Relaxed surfaces of Ti3B4O12 (R-3)

Miller indices refer to the conventional cell with roughly a = 4.5 Å, c = 28.9 Å. A slab's termination, or an adsorbate's site, needn't be the most stable one. Unless it was free, the lattice is the bulk crystal's, which may come from another functional.

A (0001) slab (8 B, 24 O and 6 Ti atoms), relaxed in r2SCAN+rVV10:
38
Lattice="4.6867 0 0 -2.3433 4.0588 0 0 0 31.7288" pbc="T T F"
B 0 0 7.359
O 1.357 0.128 7.398
O 3.897 1.111 7.398
O 1.775 2.82 7.398
Ti 2.343 1.353 8.266
O 0.649 1.483 9.768
B 0 2.706 9.753
O -1.384 2.755 9.768
O 0.735 3.879 9.768
Ti 0 0 10.91
O 1.608 0.18 12.052
O 3.727 1.302 12.052
B 2.343 1.353 12.068
O 1.695 2.576 12.052
Ti 0 2.706 13.547
O 0.564 1.242 14.424
O -1.55 2.949 14.424
O 0.985 3.926 14.424
B 0 0 14.473
O -0.564 1.464 17.305
B 0 2.706 17.256
O 1.358 2.838 17.305
O -0.794 3.816 17.305
Ti 0 0 18.182
O 2.991 0.13 19.676
O 0.96 1.403 19.676
B 2.343 1.353 19.661
O 3.079 2.526 19.676
Ti 0 2.706 20.819
B 0 0 21.976
O -0.649 1.223 21.961
O 1.609 2.885 21.961
O -0.96 4.009 21.961
Ti 2.343 1.353 23.463
O 0.789 1.594 24.331
O -1.357 2.578 24.331
O 0.568 3.945 24.331
B 0 2.706 24.37

A (0001) slab (12 B, 36 O and 9 Ti atoms), relaxed in r2SCAN+rVV10 with the first 19 atoms held:
57
Lattice="4.6867 0 0 -2.3433 4.0588 0 0 0 41.6334" pbc="T T F"
O -0.564 1.464 17.304
B 0 2.706 17.255
O 1.358 2.838 17.304
O -0.794 3.815 17.304
Ti 0 0 18.181
O 2.992 0.13 19.675
O 0.96 1.403 19.675
B 2.343 1.353 19.659
O 3.078 2.526 19.675
Ti 0 2.706 20.817
B 0 0 21.974
O -0.648 1.223 21.958
O 1.608 2.886 21.958
O -0.96 4.009 21.958
Ti 2.343 1.353 23.452
O 0.794 1.596 24.329
O -1.358 2.573 24.329
O 0.564 3.948 24.329
B 0 2.706 24.379
B 0 0 7.359
O 1.357 0.128 7.398
O 3.897 1.111 7.398
O 1.775 2.82 7.398
Ti 2.343 1.353 8.266
O 0.649 1.483 9.768
B 0 2.706 9.753
O -1.384 2.755 9.768
O 0.735 3.879 9.768
Ti 0 0 10.91
O 1.608 0.18 12.052
O 3.727 1.302 12.052
B 2.343 1.353 12.068
O 1.695 2.576 12.052
Ti 0 2.706 13.547
O 0.564 1.242 14.424
O -1.55 2.949 14.424
O 0.985 3.926 14.424
B 0 0 14.473
O 1.779 0.111 27.21
B 2.343 1.353 27.16
O 3.701 1.485 27.21
O 1.55 2.463 27.21
Ti 0 2.706 28.086
B 0 0 29.566
O 3.303 0.051 29.581
O 0.735 1.173 29.581
O 2.991 2.835 29.581
Ti 2.343 1.353 30.723
O -0.735 1.532 31.866
B 0 2.706 31.88
O 1.384 2.656 31.866
O -0.649 3.929 31.866
Ti 0 0 33.367
O 3.133 0.242 34.235
O 0.986 1.225 34.235
O 2.911 2.592 34.235
B 2.343 1.353 34.274
